Relaxed structures from a DFT study of interstitial Al at the 30° Shockley partial in Si (Fd-3m)

They can include metastable forms and reference structures, such as a clean host or a free molecule. Learned potentials proposed many of the starting structures, and made any amorphous part.

The defect in the perfect supercell (AlSi576, charge +3, net moment 1 μB), relaxed in r2SCAN:
577
Lattice="20.0042 -18.8602 0 20.0042 18.8602 0 0 0 15.3993" pbc="T T T"
Si 20.002 -16.501 0.001
Si 22.224 -15.719 0.001
Si 15.558 -13.355 0
Si 22.22 -13.361 0.001
Si 17.78 -12.572 0.001
Si 24.442 -12.578 0.003
Si 11.114 -10.213 0
Si 17.778 -10.214 0
Si 24.427 -10.22 0.004
Si 13.335 -9.43 0
Si 20 -9.43 0.001
Si 26.643 -9.424 0.023
Si 13.335 -7.072 -0.001
Si 20.001 -7.072 -0.001
Si 26.658 -7.068 -0.001
Si 8.891 -6.287 0
Si 15.557 -6.288 0
Si 22.222 -6.285 0.001
Si 28.879 -6.274 0.024
Si 8.89 -3.929 -0.001
Si 15.558 -3.93 -0.001
Si 22.223 -3.927 0
Si 28.887 -3.915 -0.001
Si 35.567 -3.916 0.007
Si 4.447 -3.144 0
Si 11.113 -3.146 -0.001
Si 17.78 -3.146 -0.001
Si 24.444 -3.14 0.001
Si 31.102 -3.117 0.024
Si 4.445 -0.785 0
Si 11.113 -0.789 -0.001
Si 17.782 -0.788 -0.001
Si 24.448 -0.782 0
Si 31.115 -0.761 0.004
Si 37.786 -0.78 0.002
Si 0.001 0.001 0.001
Si 6.668 -0.003 0
Si 13.336 -0.007 -0.001
Si 20.004 -0.003 0
Si 26.669 0.004 0.001
Si 33.342 0.009 0.004
Si 6.664 2.355 0
Si 13.338 2.351 0.001
Si 20.007 2.355 0
Si 26.672 2.362 0
Si 33.34 2.367 0.001
Si 8.889 3.134 0
Si 22.228 3.142 0
Si 28.893 3.148 0.002
Si 35.563 3.147 0.002
Si 8.88 5.493 0.005
Si 15.571 5.492 0.002
Si 22.231 5.5 0
Si 28.895 5.506 0
Si 17.79 6.279 0
Si 24.452 6.287 0
Si 31.117 6.289 0.001
Si 11.095 8.618 0.031
Si 17.793 8.636 0.003
Si 24.453 8.645 0
Si 20.013 9.431 -0.001
Si 26.674 9.431 0
Si 13.356 11.815 0.032
Si 20.01 11.789 0.002
Si 26.673 11.789 0
Si 15.587 12.585 -0.001
Si 22.232 12.575 0
Si 22.229 14.933 0
Si 17.789 15.721 0.001
Si 13.393 9.39 0.096
Si 18.892 -15.716 1.926
Si 18.89 -13.358 1.925
Si 25.554 -13.363 1.926
Si 14.447 -12.571 1.926
Si 21.111 -12.575 1.926
Si 14.446 -10.214 1.925
Si 21.107 -10.216 1.926
Si 27.773 -10.224 1.929
Si 10.002 -9.429 1.925
Si 16.668 -9.43 1.926
Si 23.327 -9.429 1.931
Si 29.99 -9.42 1.947
Si 10.002 -7.072 1.924
Si 16.668 -7.072 1.924
Si 23.332 -7.071 1.924
Si 29.998 -7.066 1.937
Si 12.224 -6.288 1.925
Si 18.89 -6.288 1.925
Si 25.554 -6.282 1.929
Si 32.214 -6.274 1.948
Si 5.557 -3.928 1.924
Si 12.224 -3.93 1.924
Si 18.892 -3.93 1.924
Si 25.556 -3.924 1.925
Si 32.234 -3.915 1.93
Si 7.779 -3.145 1.924
Si 14.446 -3.147 1.924
Si 21.113 -3.144 1.925
Si 27.777 -3.137 1.93
Si 34.456 -3.134 1.931
Si 1.112 -0.783 1.925
Si 7.778 -0.787 1.924
Si 14.448 -0.789 1.924
Si 21.115 -0.786 1.924
Si 27.782 -0.778 1.925
Si 34.453 -0.776 1.927
Si 3.334 -0.001 1.925
Si 10.001 -0.006 1.924
Si 16.67 -0.005 1.923
Si 23.337 0 1.925
Si 30.002 0.011 1.932
Si 36.676 0.004 1.927
Si 3.331 2.357 1.925
Si 10 2.352 1.926
Si 16.674 2.353 1.924
Si 23.34 2.359 1.925
Si 30.005 2.368 1.927
Si 36.674 2.362 1.926
Si 5.554 3.139 1.926
Si 12.223 3.133 1.924
Si 18.895 3.138 1.924
Si 25.561 3.145 1.926
Si 32.228 3.149 1.927
Si 12.223 5.492 1.934
Si 18.9 5.496 1.926
Si 25.563 5.503 1.925
Si 32.229 5.506 1.926
Si 14.454 6.25 1.933
Si 7.772 6.28 1.93
Si 21.12 6.285 1.925
Si 27.784 6.289 1.926
Si 21.121 8.643 1.925
Si 27.785 8.647 1.925
Si 16.706 9.436 1.933
Si 23.342 9.43 1.924
Si 16.678 11.792 1.934
Si 23.341 11.789 1.925
Si 18.901 12.578 1.925
Si 25.562 12.574 1.925
Si 18.897 14.936 1.927
Si 21.119 15.718 1.925
Si 14.511 8.599 2.023
Si 22.223 -13.359 3.85
Si 11.113 -10.213 3.85
Si 24.444 -10.218 3.85
Si 13.335 -7.072 3.849
Si 20.001 -7.072 3.849
Si 8.891 -6.287 3.85
Si 15.557 -6.288 3.85
Si 8.89 -3.929 3.849
Si 15.558 -3.93 3.849
Si 22.224 -3.928 3.85
Si 4.447 -3.144 3.85
Si 11.113 -3.146 3.849
Si 17.78 -3.147 3.849
Si 4.445 -0.785 3.849
Si 11.113 -0.789 3.849
Si 17.783 -0.789 3.848
Si 24.448 -0.782 3.85
Si 6.667 -0.003 3.849
Si 13.335 -0.006 3.849
Si 20.004 -0.003 3.849
Si 6.665 2.355 3.85
Si 20.007 2.355 3.849
Si 22.228 3.142 3.85
Si 22.231 5.5 3.849
Si 24.452 6.287 3.85
Si 24.453 8.645 3.849
Si 26.674 9.431 3.849
Si 26.673 11.789 3.849
Si 22.23 12.575 3.85
Si 22.229 14.933 3.85
Si 20.003 -16.5 3.85
Si 22.225 -15.718 3.85
Si 15.557 -13.356 3.85
Si 17.779 -12.573 3.851
Si 24.445 -12.576 3.851
Si 17.778 -10.215 3.85
Si 13.335 -9.43 3.85
Si 19.999 -9.43 3.852
Si 26.665 -9.428 3.853
Si 26.666 -7.071 3.851
Si 22.223 -6.286 3.85
Si 28.884 -6.278 3.859
Si 28.893 -3.921 3.851
Si 35.568 -3.922 3.853
Si 24.445 -3.141 3.851
Si 31.114 -3.136 3.854
Si 31.118 -0.777 3.851
Si 37.787 -0.781 3.851
Si 0.001 0.001 3.85
Si 26.669 0.003 3.851
Si 33.34 0.006 3.852
Si 13.337 2.352 3.85
Si 26.672 2.362 3.85
Si 33.34 2.364 3.851
Si 8.888 3.137 3.85
Si 15.562 3.129 3.852
Si 28.893 3.148 3.852
Si 35.562 3.146 3.851
Si 8.886 5.494 3.852
Si 15.57 5.485 3.86
Si 28.895 5.506 3.851
Si 11.108 6.279 3.853
Si 17.788 6.28 3.851
Si 31.117 6.289 3.851
Si 11.113 8.634 3.856
Si 17.8 8.638 3.86
Si 13.327 9.436 3.873
Si 20.017 9.431 3.852
Si 13.345 11.792 3.857
Si 20.009 11.789 3.851
Si 15.564 12.582 3.854
Si 17.786 15.722 3.851
Si 18.892 -15.716 5.775
Si 18.891 -13.358 5.775
Si 25.556 -13.362 5.774
Si 14.446 -12.572 5.775
Si 21.113 -12.574 5.775
Si 14.445 -10.214 5.774
Si 21.112 -10.216 5.774
Si 27.779 -10.22 5.774
Si 10.002 -9.429 5.775
Si 16.667 -9.43 5.775
Si 23.334 -9.43 5.774
Si 29.998 -9.428 5.775
Si 10.002 -7.071 5.774
Si 16.668 -7.072 5.774
Si 23.334 -7.072 5.774
Si 30.006 -7.071 5.775
Si 12.224 -6.288 5.774
Si 18.891 -6.287 5.775
Si 25.554 -6.284 5.775
Si 32.224 -6.279 5.775
Si 5.557 -3.928 5.774
Si 12.224 -3.93 5.774
Si 18.891 -3.929 5.774
Si 25.558 -3.925 5.775
Si 32.232 -3.921 5.775
Si 7.779 -3.145 5.774
Si 14.446 -3.146 5.774
Si 21.113 -3.144 5.774
Si 27.778 -3.137 5.775
Si 34.453 -3.136 5.775
Si 1.112 -0.783 5.775
Si 7.779 -0.787 5.774
Si 14.447 -0.788 5.774
Si 21.115 -0.786 5.774
Si 27.782 -0.78 5.775
Si 34.453 -0.779 5.775
Si 3.334 -0.001 5.774
Si 10.001 -0.005 5.774
Si 16.671 -0.01 5.774
Si 23.336 0 5.775
Si 30.004 0.005 5.775
Si 36.676 0.004 5.775
Si 16.676 2.346 5.773
Si 3.332 2.357 5.774
Si 10.001 2.353 5.774
Si 23.339 2.359 5.774
Si 30.006 2.363 5.775
Si 36.674 2.362 5.775
Si 5.554 3.14 5.774
Si 12.223 3.135 5.774
Si 18.896 3.137 5.774
Si 25.56 3.145 5.775
Si 32.228 3.147 5.776
Si 12.226 5.492 5.774
Si 18.901 5.495 5.774
Si 25.562 5.503 5.775
Si 32.228 5.505 5.775
Si 7.774 6.283 5.774
Si 14.447 6.277 5.774
Si 21.121 6.284 5.774
Si 27.783 6.29 5.775
Si 14.46 8.635 5.774
Si 21.128 8.642 5.774
Si 27.784 8.647 5.774
Si 16.678 9.433 5.775
Si 23.346 9.431 5.775
Si 16.678 11.79 5.774
Si 23.34 11.789 5.774
Si 18.898 12.577 5.775
Si 25.562 12.574 5.775
Si 18.897 14.935 5.775
Si 21.119 15.718 5.775
Si 20.003 -16.5 7.699
Si 22.225 -15.718 7.699
Si 15.558 -13.356 7.7
Si 22.223 -13.36 7.699
Si 17.78 -12.573 7.7
Si 24.445 -12.576 7.698
Si 11.113 -10.213 7.699
Si 17.778 -10.215 7.699
Si 24.444 -10.218 7.699
Si 13.335 -9.43 7.7
Si 19.999 -9.431 7.698
Si 26.665 -9.428 7.695
Si 13.335 -7.072 7.699
Si 20.002 -7.072 7.699
Si 26.666 -7.071 7.698
Si 8.891 -6.287 7.7
Si 15.557 -6.288 7.699
Si 22.223 -6.286 7.699
Si 28.884 -6.278 7.69
Si 8.89 -3.929 7.699
Si 15.558 -3.93 7.699
Si 22.224 -3.927 7.699
Si 28.893 -3.922 7.698
Si 35.568 -3.922 7.697
Si 4.447 -3.144 7.699
Si 11.113 -3.146 7.699
Si 17.78 -3.147 7.7
Si 24.445 -3.141 7.699
Si 31.114 -3.136 7.696
Si 4.445 -0.785 7.699
Si 11.113 -0.789 7.698
Si 17.782 -0.789 7.699
Si 24.448 -0.783 7.699
Si 31.118 -0.778 7.7
Si 37.787 -0.781 7.699
Si 0.001 0.001 7.7
Si 6.667 -0.003 7.699
Si 13.335 -0.006 7.699
Si 20.004 -0.003 7.699
Si 26.669 0.003 7.7
Si 33.34 0.006 7.699
Si 6.665 2.355 7.698
Si 13.337 2.352 7.697
Si 20.007 2.355 7.699
Si 26.672 2.362 7.7
Si 33.34 2.364 7.7
Si 8.888 3.137 7.698
Si 15.562 3.128 7.696
Si 22.228 3.142 7.7
Si 28.893 3.149 7.699
Si 35.562 3.146 7.7
Si 8.886 5.494 7.696
Si 15.571 5.484 7.688
Si 22.231 5.5 7.699
Si 28.895 5.506 7.699
Si 11.107 6.278 7.695
Si 17.788 6.28 7.698
Si 24.452 6.287 7.7
Si 31.117 6.289 7.7
Si 11.113 8.634 7.692
Si 17.8 8.639 7.688
Si 24.453 8.645 7.7
Si 13.327 9.436 7.676
Si 20.018 9.431 7.697
Si 26.674 9.431 7.701
Si 13.346 11.792 7.693
Si 20.009 11.789 7.698
Si 26.673 11.789 7.699
Si 15.564 12.582 7.695
Si 22.23 12.575 7.7
Si 22.229 14.933 7.699
Si 17.786 15.721 7.699
Si 14.511 8.598 9.524
Si 18.892 -15.716 9.624
Si 18.89 -13.358 9.624
Si 25.554 -13.363 9.622
Si 14.447 -12.571 9.625
Si 21.112 -12.575 9.623
Si 14.446 -10.214 9.624
Si 21.107 -10.216 9.622
Si 27.773 -10.224 9.619
Si 10.002 -9.429 9.625
Si 16.668 -9.43 9.624
Si 23.327 -9.43 9.618
Si 29.99 -9.42 9.602
Si 10.002 -7.072 9.624
Si 16.668 -7.072 9.624
Si 23.333 -7.071 9.624
Si 29.999 -7.066 9.612
Si 12.224 -6.288 9.624
Si 18.89 -6.288 9.624
Si 25.554 -6.282 9.62
Si 32.214 -6.274 9.603
Si 5.557 -3.929 9.624
Si 12.224 -3.93 9.623
Si 18.891 -3.93 9.624
Si 25.556 -3.924 9.624
Si 32.233 -3.915 9.62
Si 7.779 -3.145 9.624
Si 14.446 -3.147 9.624
Si 21.113 -3.144 9.624
Si 27.777 -3.138 9.62
Si 34.455 -3.134 9.62
Si 1.112 -0.784 9.624
Si 7.778 -0.788 9.623
Si 14.448 -0.789 9.623
Si 21.115 -0.786 9.624
Si 27.782 -0.779 9.625
Si 34.453 -0.776 9.623
Si 3.334 -0.001 9.624
Si 10.001 -0.006 9.623
Si 16.67 -0.006 9.624
Si 23.337 0 9.624
Si 30.002 0.012 9.619
Si 36.676 0.004 9.624
Si 3.331 2.357 9.624
Si 10 2.352 9.621
Si 16.674 2.353 9.623
Si 23.339 2.359 9.624
Si 30.005 2.368 9.623
Si 36.674 2.362 9.624
Si 5.554 3.139 9.623
Si 12.223 3.133 9.623
Si 18.895 3.138 9.624
Si 25.561 3.145 9.625
Si 32.228 3.148 9.624
Si 12.223 5.492 9.614
Si 18.9 5.496 9.622
Si 25.563 5.503 9.625
Si 32.229 5.506 9.624
Si 14.454 6.249 9.615
Si 7.772 6.28 9.619
Si 21.12 6.284 9.624
Si 27.784 6.289 9.625
Si 21.121 8.643 9.624
Si 27.785 8.647 9.625
Si 16.706 9.435 9.616
Si 23.342 9.43 9.625
Si 16.677 11.792 9.615
Si 23.341 11.789 9.624
Si 18.901 12.577 9.624
Si 25.563 12.573 9.624
Si 18.897 14.935 9.622
Si 21.119 15.718 9.624
Si 20.002 -16.501 11.549
Si 22.224 -15.719 11.549
Si 15.558 -13.355 11.549
Si 22.22 -13.361 11.548
Si 17.78 -12.572 11.549
Si 24.442 -12.578 11.546
Si 11.113 -10.213 11.549
Si 17.778 -10.214 11.549
Si 24.427 -10.22 11.545
Si 13.335 -9.43 11.55
Si 20 -9.43 11.549
Si 26.643 -9.424 11.525
Si 13.335 -7.072 11.549
Si 20.001 -7.072 11.549
Si 8.891 -6.287 11.549
Si 15.557 -6.288 11.549
Si 22.222 -6.286 11.549
Si 28.88 -6.275 11.526
Si 8.89 -3.929 11.549
Si 15.558 -3.93 11.548
Si 22.224 -3.927 11.549
Si 35.567 -3.916 11.543
Si 4.447 -3.144 11.549
Si 11.113 -3.146 11.549
Si 17.78 -3.146 11.549
Si 24.444 -3.14 11.548
Si 31.102 -3.116 11.526
Si 4.445 -0.785 11.549
Si 11.113 -0.789 11.548
Si 17.782 -0.788 11.548
Si 24.448 -0.782 11.549
Si 31.115 -0.76 11.546
Si 37.787 -0.78 11.549
Si 0.002 0.001 11.549
Si 6.668 -0.004 11.548
Si 13.336 -0.007 11.548
Si 20.004 -0.003 11.549
Si 26.669 0.004 11.549
Si 33.342 0.009 11.547
Si 6.664 2.355 11.548
Si 13.338 2.351 11.546
Si 20.007 2.355 11.548
Si 26.672 2.362 11.55
Si 33.34 2.367 11.549
Si 8.889 3.134 11.548
Si 15.56 3.133 11.549
Si 22.228 3.142 11.549
Si 28.893 3.148 11.55
Si 35.563 3.148 11.55
Si 8.88 5.493 11.542
Si 15.571 5.492 11.545
Si 22.231 5.5 11.549
Si 28.895 5.506 11.55
Si 11.112 6.256 11.55
Si 17.79 6.279 11.549
Si 24.452 6.287 11.55
Si 11.095 8.617 11.517
Si 17.793 8.635 11.546
Si 24.453 8.645 11.549
Si 13.393 9.389 11.451
Si 26.674 9.431 11.55
Si 13.356 11.814 11.517
Si 20.01 11.788 11.547
Si 26.673 11.789 11.549
Si 22.232 12.575 11.549
Si 22.229 14.933 11.549
Si 17.789 15.721 11.549
Si 26.659 -7.068 11.551
Si 28.887 -3.916 11.55
Si 31.117 6.289 11.55
Si 20.013 9.431 11.55
Si 15.587 12.585 11.55
Si 18.894 -15.714 13.475
Si 18.891 -13.356 13.474
Si 25.541 -13.372 13.474
Si 14.447 -12.571 13.475
Si 21.113 -12.574 13.474
Si 27.659 -10.26 13.474
Si 14.446 -10.214 13.474
Si 21.109 -10.216 13.474
Si 29.889 -9.47 13.474
Si 10.002 -9.429 13.475
Si 16.668 -9.43 13.474
Si 23.329 -9.428 13.474
Si 10.002 -7.071 13.474
Si 16.668 -7.072 13.474
Si 23.33 -7.071 13.474
Si 29.968 -7.045 13.475
Si 12.224 -6.288 13.474
Si 18.89 -6.288 13.474
Si 25.55 -6.28 13.474
Si 32.229 -6.163 13.475
Si 5.557 -3.928 13.474
Si 12.224 -3.93 13.473
Si 18.891 -3.93 13.474
Si 25.554 -3.923 13.474
Si 32.229 -3.796 13.474
Si 7.779 -3.145 13.474
Si 14.446 -3.147 13.474
Si 21.113 -3.144 13.474
Si 27.774 -3.135 13.475
Si 34.479 -3.117 13.475
Si 1.11 -0.785 13.474
Si 7.778 -0.788 13.473
Si 14.448 -0.789 13.473
Si 21.115 -0.785 13.474
Si 27.781 -0.777 13.475
Si 34.457 -0.761 13.475
Si 3.333 -0.004 13.474
Si 10.001 -0.006 13.473
Si 16.67 -0.006 13.473
Si 23.336 0.001 13.474
Si 30.002 0.01 13.475
Si 36.682 0.01 13.475
Si 3.327 2.354 13.474
Si 9.999 2.351 13.473
Si 16.674 2.352 13.473
Si 23.339 2.359 13.474
Si 30.005 2.367 13.475
Si 36.675 2.367 13.475
Si 5.55 3.132 13.474
Si 12.224 3.125 13.473
Si 18.895 3.137 13.474
Si 25.561 3.145 13.475
Si 32.228 3.148 13.475
Si 12.225 5.482 13.474
Si 18.901 5.495 13.474
Si 25.563 5.503 13.475
Si 32.229 5.505 13.475
Si 7.764 6.251 13.474
Si 14.447 6.256 13.474
Si 21.121 6.284 13.474
Si 27.784 6.289 13.475
Si 14.485 8.617 13.473
Si 21.122 8.642 13.474
Si 27.785 8.647 13.474
Si 16.698 9.44 13.474
Si 23.343 9.43 13.475
Al 12.221 10.219 13.473
Si 16.687 11.793 13.474
Si 23.341 11.789 13.474
Si 18.909 12.579 13.475
Si 25.563 12.573 13.474
Si 18.896 14.936 13.474
Si 21.119 15.718 13.474
Si 15.56 3.133 15.397
Si 11.112 6.256 15.398
